Relaxed surfaces of RbCB4N3 (Cmcm)

Miller indices refer to the conventional cell with roughly a = 5.1 Å, b = 8.9 Å, c = 11.3 Å. A slab's termination, or an adsorbate's site, needn't be the most stable one. Unless it was free, the lattice is the bulk crystal's, which may come from another functional.

A (001) slab (16 B, 4 C, 12 N and 4 Rb atoms), relaxed in r2SCAN:
36
Lattice="5.1219 0 0 0 8.8664 0 0 0 27.254" pbc="T T F"
Rb 0 8.077 8.354
C 2.561 5.774 10.628
B 0 2.814 10.708
B 2.561 2.804 10.696
N 1.279 3.547 10.685
N 3.843 3.547 10.685
B 1.274 5.02 10.66
B 3.848 5.02 10.66
C 0 1.319 10.783
N 2.561 1.324 10.823
N 0 5.759 10.792
B 1.291 0.591 10.881
B 3.831 0.591 10.881
B 2.561 7.237 10.875
B 0 7.217 10.98
N 1.279 7.974 10.989
N 3.842 7.974 10.989
Rb 2.561 4.354 13.486
Rb 0 0.079 13.768
N 1.282 5.325 16.265
N 3.84 5.325 16.265
B 2.561 6.083 16.274
N 0 3.11 16.431
B 1.27 3.842 16.373
B 3.852 3.842 16.373
B 0 6.063 16.379
B 2.561 1.619 16.546
C 2.561 3.114 16.471
N 2.561 7.541 16.462
N 1.282 0.886 16.569
N 3.84 0.886 16.569
B 0 1.629 16.558
C 0 7.526 16.626
B 1.287 8.28 16.594
B 3.835 8.28 16.594
Rb 2.561 5.222 18.9

A (001) slab (8 B, 2 C, 6 N and 2 Rb atoms), relaxed in r2SCAN with the first 9 atoms held:
18
Lattice="5.1198 0 0 -2.5577 4.4351 0 0 0 24.4155" pbc="T T F"
N 1.209 0.78 10.789
C 3.772 0.778 10.789
B -0.065 1.527 10.789
B 2.487 1.521 10.789
N -0.066 2.996 10.789
N 2.49 2.998 10.789
B -1.34 3.732 10.789
B 1.207 3.729 10.789
Rb 0 0 13.627
Rb 5.074 0.026 8.03
C -1.04 3.558 16.331
B 1.522 0.617 16.411
B 4.076 0.603 16.444
N 0.244 1.341 16.395
N 2.796 1.343 16.413
B 0.255 2.81 16.384
B 2.788 2.808 16.411
N 1.522 3.554 16.395
